Relaxed structures from a DFT study of Pb on Se's site in free-standing monolayer 2H-WSe2

They can include metastable forms and reference structures, such as a clean host or a free molecule. Learned potentials proposed many of the starting structures, and made any amorphous part.

A slab (PbSe71W36, charge -2), relaxed in r2SCAN+rVV10:
108
Lattice="19.7951 0 0 -9.8975 17.143 0 0 0 19" pbc="T T F"
Se 0.002 1.905 7.591
Se 3.305 1.895 7.558
Se 6.6 1.9 7.56
Se 9.898 1.903 7.563
Se 13.196 1.9 7.559
Se 16.493 1.894 7.557
Se -1.642 4.771 7.556
Se 1.643 4.77 7.559
Se 4.947 4.761 7.56
Se 8.247 4.759 7.564
Se 11.548 4.759 7.563
Se 14.849 4.76 7.559
Se -3.295 7.622 7.558
Se 0.001 7.623 7.557
Se 3.297 7.622 7.559
Se 6.597 7.619 7.564
Se 9.898 7.619 7.564
Se 13.199 7.619 7.563
Se -4.947 10.477 7.562
Se -1.648 10.479 7.56
Se 1.649 10.479 7.56
Se 4.948 10.477 7.562
Se 8.247 10.478 7.563
Se 11.549 10.478 7.563
Se -6.593 13.334 7.559
Se -3.296 13.333 7.56
Se 0 13.333 7.56
Se 3.296 13.332 7.56
Se 6.594 13.334 7.559
Se 9.898 13.336 7.559
Se -8.237 16.194 7.56
Se -4.946 16.189 7.558
Se -1.648 16.188 7.56
Se 1.647 16.188 7.56
Se 4.946 16.188 7.557
Se 8.237 16.191 7.557
W -1.652 2.861 9.218
W 1.656 2.858 9.219
W 4.952 2.852 9.218
W 8.248 2.853 9.227
W 11.548 2.852 9.226
W 14.844 2.851 9.216
W -3.296 5.719 9.217
W -0.001 5.728 9.226
W 3.297 5.72 9.218
W 6.597 5.713 9.225
W 9.898 5.712 9.227
W 13.199 5.712 9.224
W -4.944 8.573 9.225
W -1.646 8.578 9.223
W 1.647 8.578 9.223
W 4.946 8.574 9.226
W 8.248 8.572 9.227
W 11.549 8.572 9.227
W -6.594 11.431 9.226
W -3.296 11.43 9.225
W 0.001 11.431 9.225
W 3.297 11.43 9.225
W 6.595 11.43 9.226
W 9.898 11.431 9.224
W -8.241 14.286 9.217
W -4.942 14.285 9.224
W -1.647 14.284 9.226
W 1.647 14.284 9.225
W 4.942 14.284 9.223
W 8.242 14.286 9.217
W -6.585 17.138 9.227
W -3.295 17.137 9.224
W 0 17.14 9.226
W 3.295 17.137 9.223
W 6.588 17.135 9.225
W 9.894 17.138 9.219
Se 3.284 1.902 10.891
Se 6.594 1.9 10.888
Se 9.898 1.902 10.89
Se 13.203 1.9 10.887
Se 16.515 1.902 10.887
Se -1.638 4.749 10.889
Se 1.638 4.749 10.888
Se 4.941 4.758 10.881
Se 8.246 4.76 10.889
Se 11.551 4.759 10.888
Se 14.856 4.756 10.88
Se -3.292 7.616 10.887
Se 0.001 7.625 10.889
Se 3.293 7.617 10.888
Se 6.596 7.618 10.889
Se 9.899 7.619 10.89
Se 13.201 7.617 10.888
Se -4.946 10.477 10.889
Se -1.648 10.478 10.89
Se 1.649 10.478 10.89
Se 4.947 10.477 10.89
Se 8.248 10.48 10.889
Se 11.548 10.479 10.888
Se -6.597 13.34 10.888
Se -3.297 13.333 10.89
Se 0 13.333 10.891
Se 3.298 13.333 10.89
Se 6.598 13.34 10.887
Se 9.899 13.344 10.88
Se -8.254 16.207 10.887
Se -4.944 16.188 10.89
Se -1.648 16.188 10.89
Se 1.648 16.188 10.89
Se 4.945 16.187 10.888
Se 8.254 16.206 10.89
Pb 0.001 1.904 11.444

A slab (PbSe71W36, charge -2), relaxed in HSE06:
108
Lattice="19.7233 0 0 -9.8616 17.0809 0 0 0 19" pbc="T T F"
Se 0 1.898 7.601
Se 3.292 1.888 7.561
Se 6.576 1.893 7.558
Se 9.862 1.896 7.56
Se 13.148 1.893 7.558
Se 16.434 1.888 7.562
Se 4.928 4.743 7.56
Se 8.217 4.742 7.561
Se 11.507 4.742 7.561
Se 14.796 4.743 7.56
Se -1.637 4.753 7.561
Se 1.636 4.752 7.562
Se -3.284 7.595 7.559
Se 0 7.592 7.56
Se 3.284 7.594 7.558
Se 6.572 7.592 7.561
Se 9.862 7.591 7.562
Se 13.152 7.592 7.561
Se -4.929 10.44 7.561
Se -1.642 10.441 7.559
Se 1.642 10.441 7.559
Se 4.929 10.439 7.56
Se 8.217 10.441 7.561
Se 11.507 10.441 7.561
Se -6.57 13.287 7.558
Se -3.284 13.285 7.559
Se 0 13.285 7.559
Se 3.285 13.285 7.559
Se 6.57 13.286 7.559
Se 9.862 13.289 7.56
Se -8.208 16.135 7.562
Se -4.93 16.131 7.56
Se -1.642 16.129 7.559
Se 1.642 16.129 7.559
Se 4.93 16.131 7.56
Se 8.208 16.133 7.561
W 4.936 2.842 9.215
W 8.219 2.843 9.221
W 11.505 2.842 9.221
W 14.788 2.841 9.215
W 1.655 2.851 9.221
W 18.071 2.854 9.221
W -3.285 5.701 9.215
W -0.001 5.706 9.226
W 3.285 5.701 9.215
W 6.573 5.693 9.219
W 9.862 5.692 9.22
W 13.15 5.693 9.219
W -4.927 8.543 9.221
W -1.641 8.548 9.22
W 1.642 8.547 9.22
W 4.927 8.543 9.221
W 8.217 8.541 9.22
W 11.507 8.541 9.22
W -6.57 11.389 9.221
W -3.284 11.389 9.22
W 0 11.39 9.221
W 3.285 11.389 9.22
W 6.571 11.389 9.221
W 9.862 11.389 9.219
W -8.211 14.232 9.215
W -4.924 14.232 9.22
W -1.641 14.233 9.221
W 1.641 14.232 9.221
W 4.924 14.232 9.22
W 8.211 14.232 9.215
W -6.563 17.076 9.226
W -3.282 17.075 9.22
W 0 17.078 9.22
W 3.282 17.076 9.22
W 6.565 17.074 9.226
W 9.86 17.07 9.221
Se 3.278 1.896 10.886
Se 6.572 1.894 10.88
Se 9.862 1.895 10.881
Se 13.152 1.894 10.881
Se 16.447 1.896 10.885
Se -1.637 4.738 10.887
Se 1.637 4.737 10.885
Se 4.924 4.741 10.873
Se 8.216 4.743 10.879
Se 11.507 4.743 10.879
Se 14.799 4.741 10.873
Se -3.282 7.591 10.881
Se 0 7.598 10.883
Se 3.283 7.591 10.88
Se 6.572 7.591 10.879
Se 9.862 7.591 10.879
Se 13.152 7.591 10.879
Se -4.928 10.44 10.881
Se -1.642 10.441 10.882
Se 1.643 10.441 10.882
Se 4.929 10.439 10.881
Se 8.218 10.441 10.879
Se 11.506 10.441 10.879
Se -6.572 13.29 10.881
Se -3.284 13.285 10.882
Se 0 13.285 10.882
Se 3.285 13.285 10.882
Se 6.573 13.289 10.88
Se 9.862 13.293 10.873
Se -8.221 16.142 10.885
Se -4.925 16.129 10.882
Se -1.642 16.13 10.882
Se 1.642 16.13 10.882
Se 4.926 16.129 10.883
Se 8.221 16.141 10.887
Pb 0 1.898 11.442

A slab (PbSe71W36, charge +2), relaxed in HSE06:
108
Lattice="19.7233 0 0 -9.8616 17.0809 0 0 0 19" pbc="T T F"
Se -0.001 1.898 7.288
Se 3.283 1.922 7.433
Se 16.439 1.922 7.433
Se -1.663 4.73 7.433
Se 1.663 4.73 7.432
Se -8.241 16.123 7.433
Se 8.241 16.122 7.433
Se 6.573 1.908 7.492
Se 9.861 1.905 7.503
Se 13.15 1.908 7.493
Se 4.938 4.749 7.491
Se 8.22 4.748 7.505
Se 11.503 4.748 7.505
Se 14.785 4.749 7.493
Se -3.296 7.585 7.493
Se 0 7.593 7.478
Se 3.295 7.585 7.492
Se 6.578 7.592 7.504
Se 9.862 7.591 7.51
Se 13.145 7.592 7.505
Se -4.937 10.435 7.503
Se -1.648 10.437 7.491
Se 1.647 10.437 7.491
Se 4.937 10.435 7.502
Se 8.22 10.435 7.504
Se 11.504 10.434 7.505
Se -6.584 13.281 7.492
Se -3.291 13.283 7.491
Se 0 13.285 7.494
Se 3.29 13.283 7.491
Se 6.584 13.281 7.492
Se 9.861 13.276 7.492
Se -4.93 16.131 7.478
Se -1.643 16.136 7.491
Se 1.643 16.136 7.491
Se 4.93 16.131 7.479
W 0 0.107 9.03
W -1.551 2.793 9.031
W 1.55 2.793 9.03
W 3.245 0.024 9.1
W 6.566 0.007 9.148
W 13.157 0.007 9.149
W 16.478 0.024 9.101
W 4.906 2.85 9.144
W 14.816 2.85 9.146
W 0.001 5.645 9.1
W 3.278 5.671 9.144
W 16.445 5.671 9.146
W -1.646 8.529 9.148
W 1.646 8.53 9.148
W -4.942 14.238 9.148
W 4.941 14.237 9.148
W 8.232 14.253 9.145
W 11.49 14.254 9.145
W 9.861 0.002 9.158
W 8.211 2.85 9.165
W 11.512 2.85 9.166
W 6.574 5.693 9.166
W 9.861 5.693 9.173
W 13.149 5.693 9.167
W 4.93 8.533 9.165
W 8.217 8.541 9.172
W 11.506 8.541 9.173
W 14.793 8.533 9.166
W -3.289 11.386 9.158
W 0 11.381 9.153
W 3.289 11.386 9.158
W 6.58 11.391 9.165
W 9.861 11.388 9.166
W 13.143 11.392 9.165
W -1.649 14.237 9.154
W 1.648 14.237 9.153
Se 3.194 1.89 10.761
Se 6.55 1.897 10.815
Se 9.861 1.897 10.825
Se 13.171 1.897 10.816
Se 16.527 1.89 10.762
Se -1.591 4.669 10.762
Se 1.591 4.668 10.761
Se 4.919 4.738 10.816
Se 8.214 4.742 10.833
Se 11.508 4.742 10.834
Se 14.803 4.738 10.817
Se -3.275 7.572 10.816
Se 0 7.551 10.787
Se 3.275 7.572 10.815
Se 6.57 7.59 10.833
Se 9.861 7.592 10.836
Se 13.153 7.59 10.834
Se -4.93 10.439 10.825
Se -1.642 10.429 10.815
Se 1.642 10.429 10.815
Se 4.93 10.439 10.824
Se 8.217 10.443 10.833
Se 11.506 10.443 10.833
Se -6.586 13.306 10.815
Se -3.295 13.291 10.815
Se 0 13.285 10.813
Se 3.294 13.291 10.815
Se 6.585 13.305 10.815
Se 9.862 13.298 10.817
Se -1.653 16.135 10.815
Se 1.652 16.135 10.816
Se -8.258 16.216 10.761
Se -4.966 16.152 10.787
Se 4.965 16.152 10.787
Se 8.258 16.215 10.761
Pb -0.01 1.901 11.712

A slab (PbSe71W36, charge +1, net moment 1 μB), relaxed in HSE06:
108
Lattice="19.7233 0 0 -9.8616 17.0809 0 0 0 19" pbc="T T F"
Se -0.017 1.911 7.37
Se 3.294 1.912 7.459
Se 6.578 1.904 7.502
Se 9.86 1.901 7.508
Se 13.142 1.902 7.5
Se 16.418 1.909 7.454
Se 1.647 4.712 7.491
Se 4.929 4.749 7.517
Se -1.661 4.75 7.459
Se 8.213 4.75 7.518
Se 11.495 4.75 7.51
Se 14.777 4.754 7.495
Se -3.294 7.593 7.504
Se 0.004 7.583 7.51
Se 3.29 7.574 7.528
Se 6.571 7.593 7.531
Se 9.853 7.598 7.524
Se 13.139 7.599 7.512
Se -4.935 10.438 7.512
Se -1.639 10.432 7.51
Se 1.653 10.429 7.522
Se 4.938 10.434 7.535
Se 8.216 10.442 7.532
Se 11.498 10.442 7.521
Se -6.58 13.281 7.506
Se -3.282 13.278 7.502
Se 0.01 13.278 7.511
Se 3.299 13.28 7.521
Se 6.591 13.291 7.528
Se 9.858 13.288 7.521
Se -8.231 16.124 7.464
Se -4.918 16.124 7.486
Se -1.635 16.129 7.5
Se 1.649 16.129 7.507
Se 4.938 16.131 7.507
Se 8.249 16.147 7.492
W 3.276 0.01 9.124
W 16.458 0.034 9.141
W 0.059 0.113 9.088
W 1.59 2.738 9.087
W -1.624 2.825 9.078
W 14.796 2.855 9.15
W -0.016 5.654 9.144
W 6.577 0 9.156
W 9.865 0 9.167
W 13.156 0.006 9.165
W 4.919 2.84 9.162
W 8.215 2.847 9.173
W 11.505 2.85 9.169
W 3.276 5.662 9.179
W 6.57 5.69 9.187
W 9.857 5.695 9.181
W 13.142 5.697 9.169
W 16.431 5.683 9.152
W -1.645 8.529 9.168
W 1.643 8.524 9.181
W 4.927 8.531 9.196
W 8.215 8.543 9.194
W 11.502 8.545 9.182
W 14.79 8.539 9.172
W -6.576 11.392 9.176
W -3.286 11.384 9.169
W 0.003 11.379 9.175
W 3.291 11.384 9.188
W 6.58 11.396 9.196
W 9.863 11.395 9.189
W -4.93 14.233 9.158
W -1.641 14.232 9.165
W 1.651 14.234 9.174
W 4.943 14.242 9.18
W -8.22 14.251 9.167
W 8.238 14.261 9.181
Se 3.247 1.866 10.801
Se 6.565 1.889 10.825
Se 9.863 1.895 10.831
Se 13.16 1.904 10.823
Se 16.474 1.911 10.799
Se 1.589 4.645 10.793
Se -1.636 4.695 10.798
Se 4.923 4.727 10.84
Se 8.217 4.738 10.843
Se 11.505 4.743 10.836
Se 14.79 4.744 10.821
Se -3.286 7.576 10.826
Se -0.007 7.557 10.821
Se 3.273 7.564 10.847
Se 9.863 7.591 10.848
Se 13.15 7.591 10.838
Se -4.929 10.438 10.834
Se -1.644 10.428 10.832
Se 1.641 10.428 10.843
Se 11.51 10.444 10.846
Se -6.572 13.3 10.829
Se -3.287 13.287 10.825
Se 0.001 13.284 10.832
Se 3.293 13.292 10.842
Se 6.59 13.312 10.847
Se 9.872 13.304 10.843
Se -4.941 16.139 10.804
Se -1.645 16.131 10.824
Se 1.651 16.137 10.83
Se -8.214 16.193 10.8
Se 4.954 16.155 10.819
Se 8.271 16.233 10.794
Se 6.572 7.585 10.855
Se 4.931 10.438 10.854
Se 8.222 10.444 10.856
Pb -0.028 1.921 11.63

A slab (PbSe71W36, net moment 2 μB), relaxed in HSE06:
108
Lattice="19.7233 0 0 -9.8616 17.0809 0 0 0 19" pbc="T T F"
Se -0.001 1.898 7.454
Se 3.289 1.902 7.494
Se 6.574 1.901 7.524
Se 9.861 1.9 7.53
Se 13.148 1.901 7.524
Se 16.433 1.902 7.494
Se -1.649 4.744 7.494
Se 1.649 4.744 7.494
Se 4.933 4.746 7.523
Se 8.219 4.745 7.531
Se 11.504 4.745 7.531
Se 14.789 4.746 7.523
Se -3.29 7.59 7.524
Se 0 7.591 7.519
Se 3.29 7.59 7.524
Se 6.575 7.592 7.531
Se 9.861 7.592 7.534
Se 13.147 7.592 7.531
Se -4.933 10.437 7.53
Se -1.645 10.438 7.525
Se 1.644 10.439 7.525
Se 4.932 10.437 7.53
Se 8.218 10.437 7.531
Se 11.505 10.437 7.531
Se -6.578 13.284 7.524
Se -3.288 13.284 7.525
Se 0 13.285 7.526
Se 3.287 13.284 7.525
Se 6.577 13.283 7.524
Se 9.861 13.282 7.523
Se -8.221 16.128 7.494
Se -4.931 16.132 7.519
Se -1.643 16.133 7.525
Se 1.643 16.133 7.525
Se 4.931 16.132 7.519
Se 8.221 16.127 7.494
W 0 0.039 9.126
W -1.611 2.828 9.126
W 1.61 2.827 9.126
W 3.273 0.008 9.163
W 6.571 0.002 9.183
W 9.861 0 9.188
W 13.151 0.002 9.183
W 16.451 0.008 9.163
W 4.921 2.847 9.177
W 8.215 2.847 9.191
W 11.508 2.846 9.191
W 14.801 2.847 9.177
W -3.283 5.685 9.177
W 0 5.677 9.163
W 3.283 5.685 9.177
W 6.573 5.693 9.191
W 9.861 5.693 9.194
W 13.15 5.693 9.19
W -4.93 8.538 9.191
W -1.644 8.537 9.183
W 1.643 8.537 9.183
W 4.929 8.538 9.191
W 8.217 8.541 9.194
W 11.505 8.541 9.194
W -6.576 11.39 9.191
W -3.288 11.387 9.188
W 0 11.386 9.186
W 3.287 11.387 9.188
W 6.575 11.39 9.191
W 9.862 11.389 9.191
W -8.224 14.242 9.177
W -4.934 14.236 9.183
W -1.645 14.235 9.186
W 1.644 14.235 9.186
W 4.933 14.236 9.183
W 8.223 14.242 9.177
Se 3.244 1.895 10.825
Se 6.561 1.897 10.845
Se 13.161 1.897 10.845
Se 16.478 1.895 10.824
Se -1.62 4.709 10.824
Se 1.62 4.709 10.824
Se 4.922 4.74 10.843
Se 14.8 4.74 10.843
Se -3.281 7.58 10.845
Se 0 7.575 10.834
Se 3.28 7.58 10.845
Se -1.643 10.434 10.847
Se 1.642 10.434 10.847
Se -6.581 13.297 10.845
Se -3.291 13.288 10.847
Se 0 13.285 10.847
Se 3.29 13.288 10.847
Se 6.58 13.297 10.845
Se 9.861 13.294 10.844
Se -4.945 16.14 10.834
Se -1.648 16.133 10.847
Se 1.648 16.133 10.847
Se 4.945 16.14 10.834
Se -8.237 16.17 10.825
Se 8.237 16.17 10.825
Se 9.861 1.897 10.851
Se 8.215 4.743 10.854
Se 11.508 4.743 10.853
Se 6.571 7.59 10.853
Se 9.861 7.591 10.856
Se 13.152 7.59 10.853
Se -4.93 10.439 10.851
Se 4.93 10.439 10.851
Se 8.217 10.442 10.853
Se 11.505 10.441 10.854
Pb 0 1.898 11.546

A slab (PbSe71W36, charge +2), relaxed in rev-vdW-DF2:
108
Lattice="19.8263 0 0 -9.9132 17.1701 0 0 0 19" pbc="T T F"
Se 0 1.908 7.278
Se 3.3 1.932 7.434
Se 16.526 1.932 7.435
Se -1.672 4.753 7.435
Se 1.672 4.754 7.434
Se -8.285 16.207 7.435
Se 8.284 16.207 7.435
Se 6.608 1.917 7.49
Se 9.913 1.914 7.501
Se 13.218 1.917 7.491
Se 4.965 4.774 7.488
Se 8.263 4.772 7.5
Se 11.563 4.772 7.501
Se 14.861 4.774 7.49
Se -3.313 7.626 7.49
Se 0 7.631 7.479
Se 3.312 7.627 7.49
Se 6.612 7.632 7.5
Se 9.913 7.631 7.506
Se 13.213 7.632 7.501
Se -4.963 10.49 7.501
Se -1.656 10.491 7.491
Se 1.655 10.491 7.491
Se 4.962 10.49 7.501
Se 8.262 10.489 7.501
Se 11.564 10.489 7.501
Se -6.618 13.35 7.491
Se 6.617 13.35 7.491
Se 9.913 13.345 7.49
Se -3.308 13.352 7.491
Se 0 13.355 7.495
Se 3.307 13.353 7.492
Se -4.957 16.216 7.48
Se -1.652 16.22 7.491
Se 1.652 16.22 7.491
Se 4.957 16.216 7.481
W 3.261 0.025 9.121
W 16.566 0.025 9.122
W 0 0.117 9.052
W -1.552 2.803 9.053
W 1.551 2.804 9.052
W 0 5.673 9.121
W 6.6 0.008 9.168
W 9.913 0.002 9.177
W 13.225 0.008 9.169
W 4.935 2.864 9.161
W 8.255 2.865 9.182
W 11.571 2.865 9.183
W 14.892 2.864 9.163
W 3.296 5.704 9.161
W 6.61 5.724 9.182
W 9.913 5.723 9.188
W 13.215 5.724 9.183
W 16.531 5.703 9.162
W -1.656 8.574 9.168
W 1.655 8.574 9.168
W 4.957 8.578 9.183
W 8.26 8.585 9.188
W 11.565 8.585 9.189
W 14.869 8.578 9.183
W -3.307 11.445 9.177
W -0.001 11.44 9.173
W 3.306 11.446 9.177
W 6.614 11.45 9.184
W 9.913 11.444 9.183
W 13.211 11.449 9.184
W -4.968 14.311 9.168
W -1.658 14.311 9.174
W 1.657 14.312 9.174
W 4.967 14.311 9.169
W 8.274 14.326 9.164
W 11.552 14.326 9.163
Se 3.216 1.903 10.799
Se 16.612 1.903 10.8
Se -1.603 4.695 10.799
Se 1.604 4.696 10.799
Se 0 7.589 10.826
Se -4.993 16.237 10.827
Se 4.992 16.237 10.828
Se -8.301 16.296 10.8
Se 8.302 16.296 10.8
Se 6.586 1.909 10.853
Se 9.913 1.907 10.862
Se 13.24 1.909 10.854
Se 4.947 4.764 10.852
Se 8.258 4.767 10.869
Se 11.568 4.767 10.87
Se 14.879 4.764 10.852
Se -3.294 7.611 10.853
Se 3.294 7.612 10.853
Se 6.606 7.629 10.87
Se 9.913 7.631 10.872
Se 13.22 7.629 10.87
Se -4.957 10.492 10.863
Se -1.651 10.483 10.855
Se 1.65 10.483 10.855
Se 4.956 10.493 10.863
Se 8.26 10.496 10.871
Se 11.565 10.496 10.87
Se -6.621 13.373 10.854
Se -3.313 13.36 10.855
Se -0.001 13.354 10.853
Se 3.311 13.36 10.855
Se 6.62 13.373 10.854
Se 9.913 13.365 10.853
Se -1.662 16.22 10.855
Se 1.661 16.22 10.855
Pb 0.004 1.911 11.722

A slab (PbSe161W81, charge +2), relaxed in r2SCAN+rVV10:
243
Lattice="29.6926 0 0 -14.8463 25.7145 0 0 0 19" pbc="T T F"
Se 0 1.905 7.308
Se 3.298 1.928 7.468
Se 6.599 1.915 7.539
Se 23.093 1.915 7.539
Se 26.395 1.928 7.468
Se -1.669 4.75 7.467
Se 1.669 4.75 7.467
Se 4.96 4.769 7.534
Se 24.732 4.769 7.534
Se -3.309 7.615 7.539
Se 0 7.621 7.525
Se 3.308 7.615 7.539
Se -11.555 21.899 7.54
Se 11.555 21.899 7.54
Se 14.846 21.891 7.535
Se -13.217 24.751 7.468
Se -9.896 24.761 7.525
Se 9.896 24.761 7.525
Se 13.218 24.751 7.468
Se 9.898 1.911 7.566
Se 13.197 1.91 7.577
Se 16.495 1.91 7.577
Se 19.794 1.911 7.566
Se 8.255 4.767 7.561
Se 11.55 4.766 7.578
Se 14.846 4.766 7.584
Se 18.142 4.766 7.578
Se 21.437 4.767 7.561
Se 6.606 7.623 7.561
Se 9.903 7.622 7.579
Se 13.199 7.622 7.587
Se 16.494 7.622 7.587
Se 19.789 7.622 7.579
Se 23.086 7.623 7.561
Se -4.954 10.474 7.566
Se -1.654 10.476 7.551
Se 1.654 10.476 7.551
Se 4.954 10.474 7.566
Se 8.254 10.477 7.579
Se 11.55 10.477 7.588
Se 14.846 10.476 7.591
Se 18.142 10.477 7.588
Se 21.439 10.477 7.578
Se -6.603 13.331 7.577
Se -3.303 13.332 7.569
Se 0 13.332 7.566
Se 3.303 13.332 7.57
Se 6.603 13.331 7.578
Se 9.901 13.331 7.585
Se 13.198 13.33 7.588
Se 16.494 13.33 7.588
Se 19.791 13.331 7.584
Se -8.252 16.188 7.577
Se -4.952 16.189 7.576
Se -1.651 16.189 7.573
Se 1.651 16.189 7.573
Se 4.952 16.189 7.576
Se 8.252 16.188 7.578
Se 11.549 16.185 7.579
Se 14.846 16.184 7.579
Se 18.143 16.185 7.579
Se -9.903 19.044 7.567
Se -6.602 19.046 7.57
Se -3.301 19.047 7.573
Se 0 19.048 7.575
Se 3.301 19.047 7.573
Se 6.602 19.045 7.57
Se 9.902 19.044 7.567
Se 13.197 19.039 7.562
Se 16.495 19.039 7.562
Se -8.25 21.902 7.551
Se -4.95 21.906 7.566
Se -1.65 21.907 7.573
Se 1.65 21.907 7.573
Se 4.95 21.905 7.566
Se 8.25 21.901 7.551
Se -6.597 24.766 7.551
Se -3.299 24.766 7.569
Se 0 24.766 7.575
Se 3.299 24.766 7.569
Se 6.597 24.766 7.551
W 3.252 0.027 9.141
W 26.44 0.027 9.141
W 0 0.114 9.062
W -1.55 2.8 9.062
W 1.55 2.8 9.062
W 0 5.66 9.141
W 6.584 0.01 9.201
W 9.887 0.004 9.227
W 13.193 0.004 9.239
W 16.499 0.004 9.239
W 19.805 0.004 9.227
W 23.109 0.01 9.201
W 4.921 2.859 9.186
W 8.235 2.86 9.223
W 11.542 2.86 9.24
W 14.846 2.859 9.245
W 18.151 2.86 9.24
W 21.458 2.86 9.223
W 24.771 2.859 9.187
W -3.287 5.69 9.186
W 3.287 5.69 9.186
W 6.596 5.713 9.219
W 9.894 5.714 9.24
W 13.195 5.715 9.25
W 16.497 5.715 9.25
W 19.798 5.714 9.24
W 23.097 5.713 9.219
W -1.651 8.554 9.201
W 1.651 8.554 9.201
W 4.945 8.559 9.223
W 8.246 8.569 9.24
W 21.446 8.569 9.24
W 24.748 8.559 9.223
W -3.298 11.418 9.227
W 0 11.414 9.22
W 3.298 11.418 9.228
W 6.598 11.423 9.24
W 23.094 11.423 9.24
W -8.25 14.285 9.246
W -4.95 14.281 9.24
W -1.65 14.279 9.234
W 1.65 14.279 9.234
W 4.95 14.281 9.24
W 8.25 14.285 9.246
W -6.603 17.144 9.24
W -3.302 17.142 9.239
W 0 17.14 9.239
W 3.301 17.142 9.239
W 6.603 17.144 9.24
W 9.902 17.146 9.241
W 13.198 17.146 9.241
W 16.494 17.146 9.241
W 19.79 17.146 9.24
W -8.256 20.007 9.228
W -4.955 20.003 9.234
W -1.652 20.002 9.238
W 1.652 20.002 9.239
W 4.955 20.003 9.235
W 8.256 20.007 9.228
W 11.556 20.01 9.224
W 14.846 20.003 9.22
W 18.136 20.01 9.224
W -13.212 22.88 9.187
W -9.913 22.865 9.201
W -6.611 22.864 9.22
W -3.305 22.861 9.234
W 0 22.86 9.239
W 3.305 22.861 9.234
W 6.611 22.864 9.22
W 9.913 22.865 9.202
W 13.212 22.88 9.187
W 11.547 8.571 9.252
W 14.846 8.572 9.256
W 18.146 8.571 9.252
W 9.898 11.427 9.251
W 13.197 11.429 9.256
W 16.496 11.429 9.256
W 19.795 11.427 9.25
W 11.549 14.286 9.251
W 14.846 14.286 9.252
W 18.144 14.286 9.25
Se 3.199 1.901 10.801
Se 26.494 1.9 10.801
Se -1.596 4.678 10.802
Se 1.596 4.678 10.802
Se 0 7.566 10.838
Se -9.944 24.789 10.838
Se 9.943 24.789 10.839
Se -13.243 24.851 10.802
Se 13.243 24.851 10.802
Se 6.563 1.907 10.869
Se 9.881 1.906 10.895
Se 13.191 1.906 10.907
Se 16.501 1.906 10.907
Se 19.812 1.906 10.895
Se 23.13 1.907 10.869
Se 4.93 4.751 10.863
Se 8.235 4.758 10.894
Se 11.54 4.76 10.909
Se 14.846 4.761 10.914
Se 18.152 4.76 10.909
Se 21.457 4.758 10.894
Se 24.763 4.751 10.863
Se -3.283 7.588 10.868
Se 3.283 7.587 10.869
Se 6.588 7.61 10.894
Se 9.891 7.615 10.91
Se 13.194 7.617 10.919
Se 16.498 7.617 10.919
Se 19.801 7.615 10.91
Se 23.104 7.61 10.894
Se -4.942 10.461 10.895
Se -1.645 10.451 10.881
Se 1.645 10.451 10.881
Se 4.941 10.461 10.895
Se 8.243 10.471 10.91
Se 11.545 10.475 10.919
Se 14.846 10.476 10.922
Se 18.148 10.475 10.919
Se 21.449 10.471 10.91
Se -6.596 13.328 10.907
Se -3.297 13.322 10.899
Se 0 13.317 10.893
Se 3.297 13.322 10.899
Se 6.596 13.328 10.908
Se 9.896 13.334 10.915
Se 13.196 13.336 10.92
Se 16.496 13.336 10.919
Se 19.796 13.334 10.915
Se -8.251 16.195 10.907
Se -4.951 16.189 10.904
Se -1.65 16.185 10.902
Se 1.65 16.185 10.902
Se 4.951 16.189 10.904
Se 8.251 16.195 10.908
Se 11.549 16.197 10.91
Se 14.846 16.198 10.911
Se 18.144 16.197 10.91
Se 0 19.048 10.903
Se -9.907 19.062 10.895
Se -6.607 19.056 10.899
Se -3.305 19.05 10.902
Se 3.304 19.05 10.902
Se 6.607 19.055 10.899
Se 9.907 19.062 10.896
Se 13.2 19.061 10.895
Se 16.493 19.061 10.895
Se -11.566 21.935 10.869
Se -8.267 21.922 10.881
Se -4.963 21.913 10.893
Se -1.654 21.908 10.902
Se 1.654 21.908 10.902
Se 4.962 21.913 10.894
Se 8.267 21.921 10.882
Se 11.566 21.935 10.869
Se 14.846 21.927 10.864
Se -6.622 24.771 10.881
Se -3.31 24.766 10.898
Se 0 24.765 10.904
Se 3.31 24.766 10.899
Se 6.622 24.771 10.881
Pb 0.002 1.909 11.692
